Relaxed surfaces of HgMgTe2 (I-42d)

Miller indices refer to the conventional cell with roughly a = 6.4 Å, c = 12.8 Å. A slab's termination, or an adsorbate's site, needn't be the most stable one. Unless it was free, the lattice is the bulk crystal's, which may come from another functional.

A (001) slab (4 Hg, 4 Mg and 8 Te atoms), relaxed in r2SCAN+rVV10 with the first 6 atoms held:
16
Lattice="6.4636 0 0 0 6.4636 0 0 0 27.3483" pbc="T T F"
Te 4.848 1.571 12.046
Te 1.616 4.893 12.046
Mg 0 0 13.674
Hg 3.232 3.232 13.674
Te 1.571 1.616 15.303
Te 4.893 4.848 15.303
Hg 0 0 8.592
Te 1.877 1.838 8.71
Te 4.587 4.626 8.71
Mg 3.232 0 10.394
Hg 0 3.232 10.397
Mg 0 3.232 16.936
Hg 3.232 0 17.263
Mg 3.232 3.232 17.363
Te 4.995 1.631 18.622
Te 1.468 4.832 18.622
